Relaxed structures from a DFT study of N on an inner site of S in free-standing monolayer TiS3

They can include metastable forms and reference structures, such as a clean host or a free molecule. Learned potentials proposed many of the starting structures, and made any amorphous part.

A slab (NS143Ti48, net moment 1 μB), relaxed in HSE06:
192
Lattice="20.373 0 0 0 20.0266 0 0 0 22" pbc="T T F"
S 0.002 8.562 8.042
S -0.001 1.451 8.127
S 0 3.473 8.098
S 3.428 8.536 8.143
S 16.942 8.537 8.141
S 3.397 11.515 8.138
S 16.977 11.515 8.136
S 0.001 13.532 8.11
S 3.416 13.539 8.142
S 16.957 13.54 8.141
S 3.4 16.501 8.143
S 16.974 16.502 8.142
S 0.001 18.509 8.134
S 3.401 18.526 8.15
S 16.972 18.527 8.149
S 3.365 1.472 8.172
S 6.778 1.48 8.161
S 10.184 1.481 8.16
S 13.591 1.48 8.159
S 17.007 1.472 8.17
S 3.331 3.493 8.225
S 6.76 3.504 8.162
S 10.185 3.505 8.155
S 13.611 3.505 8.161
S 17.04 3.493 8.223
S -0.001 6.542 8.216
S 3.349 6.513 8.174
S 6.769 6.482 8.161
S 10.185 6.482 8.152
S 13.602 6.482 8.16
S 17.024 6.514 8.172
S 6.798 8.507 8.165
S 10.185 8.507 8.166
S 13.574 8.506 8.164
S 0.001 11.508 8.161
S 6.791 11.493 8.153
S 10.186 11.49 8.153
S 13.581 11.493 8.152
S 6.802 13.518 8.152
S 10.186 13.515 8.157
S 13.57 13.518 8.151
S 0 16.485 8.154
S 6.793 16.501 8.153
S 10.185 16.501 8.154
S 13.579 16.501 8.152
S 6.794 18.526 8.153
S 10.186 18.526 8.154
S 13.578 18.526 8.152
Ti 5.066 2.482 9.649
Ti 8.479 2.495 9.641
Ti 11.892 2.494 9.639
Ti 15.305 2.482 9.647
Ti 5.078 7.504 9.649
Ti 8.484 7.49 9.644
Ti 11.888 7.49 9.643
Ti 15.294 7.503 9.647
Ti 1.668 7.629 9.642
Ti 18.703 7.631 9.639
Ti 1.705 12.537 9.619
Ti 5.098 12.513 9.636
Ti 8.49 12.502 9.642
Ti 11.882 12.502 9.641
Ti 15.275 12.513 9.634
Ti 18.669 12.537 9.618
Ti 1.702 17.503 9.628
Ti 5.096 17.511 9.638
Ti 8.489 17.513 9.641
Ti 11.883 17.513 9.64
Ti 15.276 17.512 9.636
Ti 18.671 17.504 9.627
Ti 1.606 2.464 9.699
Ti 18.764 2.465 9.697
S 1.673 4.971 10.539
S 8.483 4.99 10.536
S 11.888 4.99 10.535
S 18.697 4.968 10.537
S 5.097 10.007 10.535
S 8.489 9.997 10.539
S 11.884 9.997 10.538
S 15.276 10.007 10.533
S 1.718 10.068 10.505
S 18.654 10.069 10.504
S 1.701 15.019 10.527
S 5.099 15.012 10.532
S 8.49 15.009 10.536
S 11.882 15.01 10.535
S 15.274 15.012 10.53
S 18.672 15.019 10.526
S 1.688 19.99 10.528
S 5.087 20.01 10.537
S 8.485 20.017 10.537
S 11.887 20.017 10.536
S 15.284 20.01 10.534
S 18.685 19.99 10.527
S 5.062 4.989 10.553
S 15.309 4.989 10.55
N 0 2.456 11.027
S -0.002 7.679 11.35
S 3.374 2.468 11.414
S 6.78 2.49 11.401
S 10.186 2.491 11.395
S 13.591 2.489 11.398
S 16.997 2.468 11.412
S 3.371 7.51 11.396
S 6.784 7.492 11.4
S 10.186 7.49 11.399
S 13.588 7.492 11.398
S 17.002 7.509 11.393
S 0 12.539 11.374
S 3.397 12.522 11.388
S 6.792 12.507 11.396
S 10.187 12.503 11.398
S 13.581 12.507 11.394
S 16.976 12.522 11.386
S 0 17.497 11.387
S 3.395 17.507 11.392
S 6.791 17.513 11.397
S 10.186 17.514 11.397
S 13.582 17.513 11.395
S 16.977 17.507 11.39
Ti -0.001 4.025 11.847
Ti 0 10.045 12.25
Ti -0.001 19.937 12.237
Ti 3.364 4.974 12.319
Ti 6.78 4.984 12.285
Ti 10.186 4.985 12.29
Ti 13.591 4.983 12.282
Ti 17.007 4.973 12.318
Ti 3.39 10.016 12.286
Ti 6.787 10 12.293
Ti 10.187 9.996 12.294
Ti 13.586 10 12.291
Ti 16.982 10.016 12.284
Ti 0 15.004 12.284
Ti 3.399 15.008 12.286
Ti 6.793 15.008 12.291
Ti 10.187 15.008 12.292
Ti 13.58 15.008 12.29
Ti 16.974 15.009 12.284
Ti 3.395 20.002 12.29
Ti 6.789 20.014 12.294
Ti 10.186 20.017 12.291
Ti 13.583 20.014 12.292
Ti 16.976 20.002 12.288
S 1.661 0.996 13.717
S 18.71 0.996 13.716
S 1.674 8.981 13.715
S 18.698 8.981 13.715
S 5.079 0.995 13.779
S 8.486 1.001 13.779
S 11.887 1.001 13.778
S 15.293 0.995 13.776
S 1.635 3.961 13.82
S 5.046 3.988 13.811
S 8.472 3.978 13.783
S 11.9 3.978 13.782
S 15.326 3.987 13.81
S 18.738 3.961 13.819
S 5.117 6.006 13.779
S 8.489 6.001 13.771
S 11.883 6.001 13.77
S 15.253 6.005 13.776
S 5.077 8.995 13.778
S 8.485 8.987 13.782
S 11.89 8.987 13.781
S 15.296 8.995 13.776
S 1.705 11.007 13.79
S 5.098 11.02 13.773
S 8.49 11.012 13.777
S 11.883 11.012 13.776
S 15.274 11.02 13.771
S 18.665 11.007 13.789
S 1.698 13.991 13.766
S 5.093 13.996 13.775
S 8.489 13.995 13.778
S 11.885 13.995 13.777
S 15.28 13.996 13.774
S 18.674 13.991 13.765
S 1.697 16.015 13.774
S 5.093 16.021 13.776
S 8.489 16.02 13.778
S 11.884 16.02 13.778
S 15.28 16.021 13.774
S 18.675 16.016 13.772
S 1.691 18.999 13.78
S 5.093 18.996 13.779
S 8.489 19.002 13.777
S 11.884 19.002 13.776
S 15.279 18.996 13.778
S 18.68 18.999 13.78
S 1.847 5.95 13.958
S 18.523 5.95 13.958

A slab (NS143Ti48, charge -1), relaxed in r2SCAN+rVV10:
192
Lattice="20.407 0 0 0 20.027 0 0 0 22" pbc="T T F"
S 16.594 1.46 7.984
S 3.784 3.543 8.014
S 6.718 1.519 8.26
S 10.113 1.484 8.312
S 13.423 1.463 8.291
S 20.218 1.479 8.337
S 6.978 3.532 8.297
S 10.293 3.506 8.312
S 13.691 3.475 8.262
S 3.366 6.444 8.309
S 16.989 6.424 8.298
S 6.773 6.477 8.289
S 10.178 6.471 8.296
S 13.578 6.452 8.3
S 20.38 6.462 8.289
S 0.009 8.499 8.303
S 3.408 8.493 8.3
S 6.808 8.513 8.304
S 10.215 8.506 8.297
S 13.624 8.488 8.292
S 17.019 8.468 8.291
S 3.399 11.488 8.281
S 6.799 11.494 8.279
S 10.199 11.487 8.284
S 13.599 11.479 8.286
S 17.001 11.476 8.286
S 20.404 11.485 8.279
S 0.003 13.521 8.28
S 3.404 13.524 8.28
S 6.806 13.53 8.286
S 10.208 13.523 8.283
S 13.609 13.515 8.278
S 17.01 13.512 8.274
S 3.406 16.522 8.27
S 6.795 16.523 8.281
S 10.193 16.508 8.293
S 13.59 16.501 8.294
S 16.981 16.507 8.277
S 20.394 16.504 8.26
S 0.03 18.54 8.26
S 10.228 18.543 8.29
S 13.627 18.537 8.279
S 3.427 18.564 8.263
S 6.832 18.559 8.292
S 17.029 18.555 8.272
S 3.182 1.635 8.414
S 17.254 3.338 8.432
S 0.162 3.472 8.445
Ti 15.332 2.436 9.738
Ti 5.078 2.551 9.742
Ti 8.502 2.493 9.831
Ti 11.906 2.496 9.832
Ti 1.698 7.484 9.794
Ti 5.089 7.485 9.796
Ti 8.496 7.492 9.798
Ti 11.903 7.485 9.797
Ti 15.31 7.463 9.793
Ti 18.702 7.478 9.795
Ti 1.7 12.507 9.781
Ti 5.1 12.51 9.783
Ti 8.502 12.509 9.785
Ti 11.905 12.504 9.785
Ti 15.307 12.5 9.783
Ti 18.706 12.503 9.78
Ti 1.708 17.516 9.761
Ti 5.101 17.543 9.779
Ti 8.505 17.529 9.792
Ti 11.91 17.523 9.793
Ti 15.314 17.527 9.781
Ti 18.704 17.517 9.758
Ti 1.458 2.423 10.14
Ti 18.967 2.434 10.161
S 18.645 19.994 10.648
S 5.097 0.008 10.674
S 1.699 4.996 10.717
S 5.097 5.012 10.698
S 8.505 5.004 10.705
S 11.91 4.997 10.7
S 15.322 4.977 10.688
S 18.733 5.005 10.736
S 1.698 10.006 10.681
S 5.098 10.008 10.682
S 8.501 10.004 10.682
S 11.904 9.998 10.68
S 15.306 9.995 10.678
S 18.705 10.001 10.68
S 1.702 15.016 10.664
S 5.104 15.017 10.67
S 8.504 15.013 10.677
S 11.905 15.008 10.678
S 15.306 15.005 10.673
S 18.707 15.013 10.664
S 1.731 19.971 10.663
S 8.499 20.017 10.697
S 11.9 20.011 10.701
S 15.299 20.003 10.685
N 0.015 2.284 11.336
S -0.001 12.513 11.548
S 3.398 12.514 11.548
S 6.801 12.51 11.549
S 13.606 12.503 11.549
S 17.008 12.505 11.547
S -0.001 17.527 11.521
S 3.402 17.518 11.544
S 17.01 17.507 11.547
S 3.425 2.524 11.594
S 6.791 2.499 11.563
S 10.202 2.494 11.589
S 13.615 2.49 11.562
S 16.98 2.467 11.597
S -0.001 7.519 11.57
S 3.396 7.507 11.569
S 6.799 7.505 11.564
S 10.203 7.5 11.563
S 13.608 7.492 11.56
S 17.006 7.493 11.566
S 10.204 12.506 11.55
S 6.798 17.519 11.552
S 10.204 17.512 11.559
S 13.608 17.509 11.555
Ti 20.393 0.102 12.323
Ti 0.014 5.088 12.441
Ti -0.001 10.018 12.447
Ti 3.4 10.013 12.445
Ti 6.8 10.007 12.446
Ti 10.204 10.001 12.446
Ti 13.607 9.998 12.443
Ti 17.005 10.004 12.442
Ti -0.001 15.03 12.428
Ti 3.4 15.025 12.432
Ti 6.799 15.017 12.438
Ti 10.203 15.01 12.442
Ti 13.608 15.008 12.44
Ti 17.008 15.017 12.434
Ti 6.784 20.024 12.45
Ti 3.401 0.014 12.452
Ti 16.991 0.002 12.466
Ti 3.415 5.007 12.48
Ti 6.807 4.997 12.464
Ti 10.212 4.992 12.468
Ti 13.62 4.981 12.456
Ti 17.005 4.992 12.471
Ti 10.194 20.012 12.465
Ti 13.603 20.01 12.458
S 18.707 1.048 13.923
S 1.679 1.074 13.876
S 1.666 3.992 13.927
S 18.764 3.965 13.889
S 11.905 8.984 13.948
S 18.708 8.985 13.935
S 1.702 11.04 13.945
S 5.103 11.033 13.947
S 8.505 11.026 13.946
S 11.905 11.02 13.945
S 15.302 11.026 13.94
S 1.697 14.023 13.943
S 5.096 13.999 13.935
S 8.499 13.995 13.944
S 11.906 13.989 13.944
S 15.313 13.992 13.94
S 18.712 14.005 13.93
S 5.103 16.034 13.943
S 8.504 16.031 13.941
S 11.906 16.025 13.943
S 15.305 16.027 13.94
S 18.706 16.041 13.939
S 1.702 16.059 13.921
S 5.081 18.998 13.946
S 18.759 19.041 13.877
S 1.643 19.067 13.905
S 5.094 1.007 13.969
S 8.488 1.007 13.956
S 11.893 1.001 13.959
S 15.283 0.998 13.969
S 5.098 3.995 13.982
S 8.507 3.982 13.971
S 11.925 3.975 13.966
S 15.337 3.986 13.986
S 1.721 6.028 13.995
S 5.124 6.032 13.969
S 8.511 6.018 13.964
S 11.91 6.011 13.96
S 15.291 6.022 13.953
S 18.694 5.997 14.016
S 1.695 9.005 13.952
S 5.095 8.997 13.952
S 8.499 8.99 13.95
S 15.31 8.99 13.953
S 18.7 11.021 13.958
S 8.487 18.999 13.963
S 11.905 18.992 13.967
S 15.318 18.988 13.964

A slab (NS143Ti48, charge -1), relaxed in r2SCAN+rVV10:
192
Lattice="20.407 0 0 0 20.027 0 0 0 22" pbc="T T F"
S 16.597 1.464 7.985
S 3.782 3.542 8.013
S 6.718 1.519 8.258
S 10.114 1.484 8.309
S 13.425 1.463 8.289
S 20.217 1.479 8.333
S 6.979 3.532 8.295
S 10.294 3.507 8.31
S 13.693 3.475 8.261
S 3.365 6.444 8.308
S 16.989 6.425 8.297
S 6.772 6.477 8.287
S 10.178 6.471 8.294
S 13.578 6.452 8.3
S 20.38 6.462 8.289
S 0.009 8.5 8.302
S 3.408 8.493 8.297
S 6.808 8.514 8.303
S 10.216 8.507 8.296
S 13.624 8.488 8.29
S 17.019 8.469 8.291
S 3.399 11.487 8.28
S 6.799 11.495 8.277
S 10.199 11.488 8.283
S 13.599 11.479 8.285
S 17.001 11.476 8.284
S 20.404 11.485 8.277
S 0.003 13.521 8.278
S 3.404 13.524 8.277
S 6.806 13.531 8.285
S 10.208 13.524 8.282
S 13.609 13.515 8.276
S 17.01 13.513 8.272
S 3.407 16.52 8.267
S 6.795 16.523 8.278
S 10.193 16.508 8.29
S 13.589 16.501 8.292
S 16.98 16.506 8.274
S 20.394 16.503 8.256
S 0.03 18.54 8.259
S 10.228 18.543 8.288
S 13.627 18.537 8.277
S 3.428 18.562 8.261
S 6.833 18.559 8.29
S 17.029 18.554 8.269
S 3.184 1.633 8.413
S 17.257 3.341 8.435
S 0.16 3.471 8.446
Ti 15.333 2.437 9.738
Ti 5.079 2.552 9.74
Ti 8.502 2.494 9.828
Ti 11.907 2.496 9.83
Ti 1.698 7.485 9.793
Ti 5.089 7.485 9.795
Ti 8.496 7.493 9.796
Ti 11.903 7.485 9.796
Ti 15.31 7.464 9.792
Ti 18.702 7.479 9.794
Ti 1.701 12.507 9.779
Ti 5.1 12.51 9.782
Ti 8.502 12.509 9.784
Ti 11.905 12.504 9.784
Ti 15.306 12.501 9.781
Ti 18.706 12.504 9.778
Ti 1.709 17.515 9.758
Ti 5.101 17.542 9.776
Ti 8.505 17.529 9.79
Ti 11.91 17.523 9.791
Ti 15.314 17.527 9.779
Ti 18.704 17.516 9.756
Ti 1.458 2.421 10.137
Ti 18.967 2.43 10.162
S 18.644 19.992 10.646
S 5.098 0.007 10.672
S 1.698 4.996 10.717
S 5.096 5.012 10.697
S 8.505 5.004 10.703
S 11.91 4.997 10.699
S 15.323 4.978 10.688
S 18.733 5.006 10.737
S 1.698 10.007 10.68
S 5.098 10.008 10.68
S 8.501 10.004 10.681
S 11.904 9.999 10.679
S 15.306 9.995 10.676
S 18.705 10.002 10.678
S 1.703 15.016 10.662
S 5.104 15.016 10.668
S 8.504 15.013 10.675
S 11.905 15.008 10.676
S 15.306 15.005 10.671
S 18.706 15.013 10.662
S 1.732 19.969 10.66
S 8.5 20.017 10.694
S 11.9 20.011 10.699
S 15.298 20.003 10.683
N 0.017 2.277 11.334
S -0.001 12.513 11.546
S 3.399 12.514 11.546
S 6.801 12.51 11.548
S 10.204 12.506 11.549
S 13.606 12.503 11.547
S 17.008 12.506 11.545
S -0.001 17.526 11.518
S 3.403 17.517 11.542
S 6.799 17.519 11.55
S 17.009 17.507 11.545
S 3.424 2.524 11.592
S 6.791 2.499 11.561
S 10.202 2.494 11.587
S 13.615 2.49 11.561
S 16.981 2.467 11.597
S -0.001 7.522 11.569
S 3.396 7.508 11.567
S 6.799 7.505 11.562
S 10.203 7.5 11.562
S 13.608 7.493 11.559
S 17.005 7.493 11.565
S 10.204 17.512 11.557
S 13.608 17.509 11.553
Ti 20.394 0.105 12.319
Ti 3.401 0.014 12.449
Ti 0.014 5.092 12.441
Ti -0.001 10.019 12.446
Ti 3.4 10.014 12.444
Ti 6.8 10.007 12.445
Ti 10.204 10.001 12.444
Ti 13.607 9.998 12.442
Ti 17.005 10.005 12.441
Ti -0.001 15.03 12.426
Ti 3.4 15.025 12.43
Ti 6.8 15.017 12.437
Ti 10.203 15.01 12.441
Ti 13.608 15.008 12.438
Ti 17.008 15.017 12.432
Ti 6.785 20.024 12.448
Ti 16.991 0.002 12.464
Ti 3.415 5.008 12.479
Ti 6.807 4.997 12.462
Ti 10.212 4.992 12.466
Ti 13.619 4.981 12.455
Ti 17.005 4.993 12.471
Ti 10.194 20.012 12.462
Ti 13.603 20.009 12.456
S 18.707 1.049 13.92
S 1.68 1.074 13.873
S 1.666 3.994 13.926
S 18.765 3.969 13.892
S 1.695 9.005 13.95
S 8.499 8.99 13.949
S 11.906 8.984 13.946
S 18.708 8.987 13.934
S 1.702 11.041 13.945
S 5.104 11.034 13.945
S 8.505 11.026 13.945
S 11.905 11.02 13.944
S 15.301 11.026 13.939
S 1.697 14.023 13.94
S 5.095 13.999 13.934
S 8.498 13.995 13.942
S 11.906 13.99 13.942
S 15.313 13.992 13.939
S 18.713 14.006 13.928
S 5.104 16.035 13.94
S 8.504 16.031 13.94
S 11.906 16.025 13.941
S 15.305 16.028 13.938
S 18.706 16.042 13.936
S 1.702 16.06 13.919
S 5.08 18.998 13.944
S 18.76 19.042 13.875
S 1.642 19.068 13.902
S 5.095 1.007 13.966
S 8.489 1.007 13.954
S 11.893 1 13.957
S 15.283 0.998 13.967
S 5.098 3.996 13.98
S 8.507 3.982 13.969
S 11.925 3.975 13.965
S 15.337 3.986 13.986
S 1.722 6.03 13.995
S 5.125 6.032 13.967
S 8.51 6.018 13.962
S 11.909 6.011 13.959
S 15.29 6.022 13.953
S 18.693 6.001 14.015
S 5.095 8.998 13.95
S 15.31 8.991 13.952
S 18.7 11.023 13.956
S 8.487 18.998 13.96
S 11.905 18.992 13.965
S 15.317 18.988 13.962

A slab (NS143Ti48, charge -1), relaxed in r2SCAN+rVV10:
192
Lattice="20.407 0 0 0 20.027 0 0 0 22" pbc="T T F"
S 0 8.535 8.028
S -0.001 1.446 8.054
S 3.374 1.474 8.098
S 6.789 1.473 8.082
S 10.202 1.472 8.076
S 13.614 1.472 8.083
S 17.029 1.474 8.096
S 0.001 3.477 8.095
S 6.764 3.509 8.083
S 10.204 3.507 8.069
S 13.644 3.508 8.082
S 3.355 6.49 8.121
S 6.779 6.479 8.087
S 10.203 6.484 8.068
S 13.627 6.478 8.088
S 17.051 6.49 8.12
S 3.411 8.525 8.098
S 6.798 8.514 8.089
S 10.204 8.519 8.082
S 13.61 8.513 8.088
S 16.997 8.525 8.099
S 0 11.491 8.104
S 3.397 11.497 8.084
S 6.799 11.486 8.088
S 10.203 11.487 8.084
S 13.607 11.485 8.089
S 17.008 11.497 8.083
S 0 13.526 8.063
S 3.411 13.533 8.083
S 6.806 13.521 8.086
S 10.204 13.522 8.088
S 13.602 13.521 8.085
S 16.997 13.533 8.083
S -0.001 16.483 8.079
S 3.406 16.493 8.074
S 6.803 16.493 8.083
S 10.203 16.493 8.083
S 13.602 16.492 8.083
S 17 16.493 8.074
S 0 18.519 8.064
S 3.405 18.529 8.075
S 6.804 18.528 8.08
S 10.204 18.528 8.082
S 13.604 18.528 8.079
S 17.003 18.529 8.075
S 3.319 3.504 8.18
S 17.089 3.503 8.179
S -0.001 6.503 8.17
Ti 5.072 2.485 9.594
Ti 8.492 2.494 9.572
Ti 11.914 2.494 9.572
Ti 15.334 2.484 9.594
Ti 5.082 7.498 9.6
Ti 8.497 7.495 9.577
Ti 11.909 7.495 9.577
Ti 15.324 7.497 9.6
Ti 1.666 7.577 9.629
Ti 18.74 7.577 9.628
Ti 1.702 12.523 9.584
Ti 5.1 12.507 9.59
Ti 8.502 12.502 9.588
Ti 11.905 12.502 9.588
Ti 15.307 12.507 9.59
Ti 18.704 12.523 9.584
Ti 1.702 17.507 9.574
Ti 5.101 17.513 9.583
Ti 8.502 17.513 9.584
Ti 11.905 17.512 9.584
Ti 15.306 17.512 9.583
Ti 18.704 17.507 9.574
Ti 1.612 2.441 9.673
Ti 18.795 2.441 9.673
S 1.673 4.963 10.535
S 5.085 4.989 10.5
S 8.506 4.99 10.46
S 11.901 4.99 10.46
S 15.321 4.988 10.5
S 18.733 4.962 10.534
S 1.713 10.045 10.474
S 5.101 10.007 10.486
S 8.501 10.003 10.479
S 11.905 10.002 10.479
S 15.305 10.007 10.486
S 18.693 10.045 10.474
S 1.701 15.021 10.475
S 5.104 15.011 10.478
S 8.503 15.008 10.479
S 11.903 15.008 10.479
S 15.303 15.011 10.478
S 18.706 15.021 10.475
S 1.711 19.999 10.457
S 5.098 20.007 10.476
S 8.499 20.011 10.472
S 11.907 20.011 10.472
S 15.308 20.006 10.476
S 18.695 19.999 10.457
N -0.001 2.348 11.034
S 6.799 2.484 11.346
S 10.203 2.482 11.333
S 13.607 2.484 11.345
S 6.805 7.5 11.346
S 10.204 7.496 11.338
S 13.602 7.5 11.346
S 0 17.526 11.333
S 3.4 17.511 11.347
S 6.802 17.512 11.35
S 10.203 17.511 11.349
S 13.605 17.512 11.349
S 17.007 17.511 11.346
S 3.397 2.47 11.378
S 17.009 2.469 11.378
S 3.393 7.509 11.371
S 17.015 7.508 11.371
S 0 7.631 11.357
S 0 12.534 11.35
S 3.4 12.52 11.354
S 6.803 12.508 11.353
S 10.203 12.504 11.352
S 13.604 12.508 11.353
S 17.006 12.52 11.354
Ti -0.001 3.964 11.869
Ti 3.399 0.004 12.245
Ti 17.007 0.004 12.245
Ti 0 0.056 12.152
Ti 6.805 4.977 12.228
Ti 10.203 4.974 12.223
Ti 13.601 4.977 12.228
Ti 0 10.021 12.238
Ti 6.796 9.995 12.246
Ti 10.203 9.992 12.242
Ti 13.611 9.995 12.246
Ti 0 15.022 12.242
Ti 3.4 15.017 12.243
Ti 6.801 15.009 12.244
Ti 10.203 15.006 12.244
Ti 13.605 15.009 12.244
Ti 17.006 15.016 12.243
Ti 6.798 20.015 12.241
Ti 10.203 20.013 12.235
Ti 13.608 20.015 12.24
Ti 3.393 5.005 12.327
Ti 17.013 5.004 12.326
Ti 3.391 10.002 12.255
Ti 17.016 10.002 12.255
S 1.696 1.045 13.72
S 5.113 1.019 13.736
S 8.507 1.007 13.735
S 11.899 1.007 13.735
S 15.293 1.018 13.735
S 18.711 1.042 13.722
S 1.649 3.975 13.732
S 8.496 3.97 13.744
S 11.909 3.97 13.744
S 18.755 3.97 13.73
S 5.231 6.032 13.729
S 8.536 6.003 13.714
S 11.871 6.003 13.714
S 15.177 6.032 13.728
S 1.676 8.962 13.716
S 8.498 8.977 13.749
S 11.908 8.977 13.749
S 18.73 8.96 13.715
S 5.114 11.028 13.739
S 8.507 11.013 13.742
S 11.9 11.013 13.743
S 15.293 11.028 13.738
S 1.696 14.001 13.74
S 8.501 13.99 13.747
S 11.905 13.99 13.746
S 18.71 13.999 13.738
S 1.704 16.037 13.748
S 5.107 16.036 13.74
S 8.505 16.026 13.745
S 11.902 16.026 13.745
S 15.3 16.036 13.74
S 18.703 16.036 13.75
S 1.651 19.037 13.687
S 8.499 18.998 13.742
S 11.907 18.998 13.742
S 18.755 19.034 13.685
S 5.083 4.008 13.81
S 15.323 4.007 13.809
S 5.085 8.992 13.766
S 15.32 8.992 13.766
S 1.717 11.005 13.77
S 18.691 11.004 13.772
S 5.097 14 13.751
S 15.309 14 13.751
S 5.082 19.009 13.754
S 15.323 19.009 13.754
S 1.957 5.981 13.972
S 18.453 5.976 13.971

A slab (NS143Ti48, charge -1, net moment 2 μB), relaxed in r2SCAN+rVV10:
192
Lattice="20.407 0 0 0 20.027 0 0 0 22" pbc="T T F"
S 3.643 3.51 8.029
S 0.025 1.459 8.247
S 3.498 1.535 8.157
S 6.804 1.488 8.233
S 6.861 3.513 8.232
S 13.635 3.513 8.248
S 3.399 8.503 8.244
S 6.801 11.487 8.247
S 10.201 11.488 8.248
S 20.404 11.485 8.247
S -0.002 13.52 8.248
S 3.399 13.516 8.24
S 6.801 13.523 8.246
S 10.203 13.523 8.247
S 13.605 13.52 8.247
S 17.006 13.515 8.245
S 3.417 16.488 8.222
S 6.809 16.499 8.24
S 10.202 16.498 8.247
S 13.593 16.493 8.245
S 16.983 16.476 8.232
S 20.402 16.48 8.211
S 3.401 18.523 8.224
S 6.806 18.534 8.241
S 10.205 18.533 8.245
S 13.601 18.528 8.242
S 16.997 18.512 8.217
S 20.403 18.515 8.219
S 10.196 1.479 8.254
S 13.598 1.478 8.254
S 17.012 1.475 8.286
S 10.225 3.513 8.257
S 17.091 3.505 8.315
S 3.373 6.467 8.282
S 6.785 6.481 8.253
S 10.195 6.482 8.251
S 13.599 6.48 8.259
S 16.997 6.478 8.261
S 20.394 6.486 8.257
S 6.802 8.516 8.254
S 10.207 8.517 8.254
S 13.611 8.515 8.255
S 17.011 8.514 8.262
S 20.402 8.522 8.265
S 3.4 11.48 8.252
S 13.601 11.485 8.251
S 17.001 11.48 8.253
S 0.059 3.483 8.376
Ti 5.098 2.511 9.747
Ti 15.324 2.495 9.748
Ti 1.699 12.505 9.749
Ti 5.101 12.506 9.749
Ti 8.502 12.506 9.75
Ti 1.699 17.491 9.717
Ti 5.102 17.514 9.738
Ti 8.504 17.516 9.748
Ti 15.3 17.508 9.742
Ti 18.695 17.491 9.719
Ti 8.52 2.493 9.772
Ti 11.92 2.496 9.758
Ti 1.69 7.509 9.764
Ti 5.094 7.5 9.759
Ti 8.501 7.499 9.755
Ti 11.904 7.5 9.758
Ti 15.304 7.499 9.763
Ti 18.7 7.502 9.766
Ti 11.902 12.506 9.751
Ti 15.303 12.504 9.752
Ti 18.704 12.504 9.752
Ti 11.903 17.514 9.75
Ti 18.774 2.415 9.896
Ti 1.298 2.411 10.169
S 5.106 0 10.628
S 5.094 4.997 10.646
S 8.506 4.994 10.649
S 5.098 10.004 10.647
S 8.501 10.002 10.646
S 11.903 10.002 10.648
S 1.7 15.011 10.63
S 5.103 15.012 10.635
S 8.502 15.012 10.64
S 11.902 15.01 10.642
S 15.3 15.007 10.64
S 18.704 15.009 10.634
S 1.751 19.987 10.592
S 8.507 20.021 10.644
S 11.907 20.018 10.646
S 15.3 20.012 10.638
S 18.664 19.964 10.594
S 1.682 4.981 10.673
S 11.911 4.996 10.651
S 15.316 4.998 10.656
S 18.729 5.014 10.68
S 1.697 10.01 10.651
S 15.303 10.004 10.652
S 18.705 10.011 10.655
N 20.28 2.257 11.219
S 3.393 2.504 11.51
S 6.803 2.494 11.515
S 10.216 2.493 11.527
S 13.613 2.494 11.524
S 16.989 2.488 11.545
S -0.001 7.531 11.538
S 3.396 7.504 11.526
S 6.8 7.498 11.52
S 10.201 7.498 11.522
S 13.603 7.5 11.526
S 17.004 7.508 11.534
S 0 12.516 11.519
S 3.399 12.513 11.515
S 6.801 12.508 11.515
S 10.201 12.506 11.517
S 13.602 12.507 11.518
S 17.005 12.51 11.519
S 0.001 17.526 11.474
S 3.399 17.514 11.497
S 6.8 17.518 11.509
S 10.203 17.514 11.516
S 13.605 17.512 11.514
S 17.004 17.504 11.503
Ti 20.396 0.089 12.257
Ti 3.406 0.014 12.401
Ti 3.406 5 12.426
Ti 6.805 4.993 12.411
Ti 10.209 4.993 12.417
Ti 13.61 4.993 12.42
Ti 17.007 5.014 12.426
Ti 0.004 5.112 12.398
Ti -0.002 10.027 12.423
Ti 3.4 10.013 12.415
Ti 6.801 10.005 12.412
Ti 10.201 10.003 12.413
Ti 13.602 10.005 12.417
Ti 17.002 10.014 12.419
Ti -0.001 15.027 12.398
Ti 3.401 15.022 12.399
Ti 6.801 15.013 12.404
Ti 10.202 15.009 12.408
Ti 13.603 15.009 12.409
Ti 17.004 15.017 12.404
Ti 6.799 20.018 12.404
Ti 10.206 20.012 12.413
Ti 13.609 20.011 12.412
Ti 17.001 20.02 12.402
S 1.681 1.08 13.818
S 18.724 1.055 13.833
S 18.761 3.98 13.846
S 18.76 19.048 13.838
S 1.644 19.073 13.84
S 5.106 1.01 13.913
S 8.504 1.007 13.908
S 11.905 1.003 13.913
S 15.304 1.001 13.917
S 1.654 3.994 13.879
S 5.087 3.983 13.923
S 8.499 3.977 13.92
S 11.913 3.978 13.926
S 15.332 3.99 13.937
S 1.729 6.029 13.948
S 5.122 6.019 13.914
S 8.507 6.013 13.912
S 11.902 6.014 13.916
S 15.289 6.026 13.919
S 1.695 9.006 13.924
S 5.096 8.993 13.918
S 8.498 8.988 13.918
S 11.902 8.988 13.92
S 15.306 8.996 13.926
S 18.707 8.997 13.914
S 1.706 11.041 13.919
S 5.105 11.028 13.915
S 8.502 11.023 13.914
S 11.898 11.023 13.916
S 15.296 11.031 13.918
S 18.7 11.032 13.932
S 1.698 14.024 13.911
S 5.096 13.999 13.903
S 8.498 13.995 13.911
S 11.903 13.992 13.913
S 15.309 13.996 13.91
S 18.711 14.014 13.906
S 5.103 16.034 13.907
S 8.501 16.03 13.908
S 11.901 16.028 13.911
S 15.3 16.031 13.909
S 18.704 16.049 13.899
S 1.701 16.06 13.89
S 5.082 19.001 13.897
S 8.494 18.999 13.913
S 11.909 18.995 13.917
S 15.323 18.992 13.909
S 18.691 6.013 13.971
